Relaxed structures: Pbam Ti9Se2(010) on I41md NbP(001)

1 cell of Ti9Se2(010) on 2 of NbP(001), with [001] along [010]; the film is strained by −1.9% and −3.9% in the plane and +2.9% along its normal. The learned potential PET-MAD placed the film on the substrate, for up to three pairs of terminations. DFT then relaxed up to 6 Å on each side of the interface, with the rest of the substrate held and the rest of the film rigid, and the same atoms of each slab alone.

The interface (10 Nb, 10 P, 4 Se and 18 Ti atoms), relaxed in r2SCAN+rVV10:
42
Lattice="3.3343 0 0 0 6.6686 0 0 0 43.2" pbc="T T F"
P 1.668 1.659 7.336
P 1.668 4.993 7.336
Nb 0.003 3.326 8.219
Nb 0.003 6.66 8.219
P 0.002 1.66 10.156
P 0.002 4.994 10.156
Nb 1.668 3.328 11.122
Nb 1.668 6.662 11.122
P 0 0 13.012
P 0 3.334 13.012
Nb 1.667 1.667 13.955
Nb 1.667 5.002 13.955
P 1.667 3.341 15.858
P 1.666 6.664 15.862
Nb 3.333 1.67 16.795
Nb 3.333 5 16.828
P 1.666 1.715 18.731
P 1.666 5.011 18.753
Nb 3.333 0.021 19.494
Nb 3.333 3.368 19.661
Ti 1.664 5.193 21.477
Se 3.331 0.501 21.991
Ti 3.33 3.068 22.521
Ti 1.664 0.992 23.848
Ti 3.331 5.427 24.03
Ti 1.663 3.508 24.83
Ti 3.331 1.708 25.943
Ti 1.664 6.136 26.186
Ti 3.33 4.162 27.192
Se 3.331 0.054 28.067
Ti 1.664 2.034 28.292
Ti 1.665 5.364 29.527
Se 3.332 3.389 29.755
Ti 3.331 0.833 30.626
Ti 1.665 2.843 31.619
Ti 3.327 5.032 31.891
Ti 1.662 0.266 32.89
Ti 3.332 2.183 33.788
Ti 1.658 4.368 34.03
Ti 3.325 6.4 35.075
Ti 1.656 1.859 35.894
Se 3.324 3.851 35.952

The strained slab of Pbam Ti9Se2(010) alone (4 Se and 18 Ti atoms), relaxed in r2SCAN+rVV10:
22
Lattice="3.3343 0 0 0 6.6686 0 0 0 28" pbc="T T F"
Se 3.329 0.373 6.885
Ti 1.662 5.047 7.049
Ti 3.329 2.937 7.818
Ti 1.662 0.921 8.843
Ti 3.329 5.378 9.131
Ti 1.662 3.472 10.002
Ti 3.33 1.602 10.976
Ti 1.663 6.072 11.275
Ti 3.329 4.089 12.281
Se 3.331 6.65 13.156
Ti 1.663 1.962 13.382
Ti 1.664 5.291 14.616
Se 3.332 3.316 14.844
Ti 3.33 0.76 15.716
Ti 1.664 2.771 16.709
Ti 3.326 4.96 16.98
Ti 1.661 0.193 17.98
Ti 3.331 2.11 18.877
Ti 1.657 4.295 19.119
Ti 3.324 6.327 20.165
Ti 1.656 1.787 20.983
Se 3.323 3.779 21.041
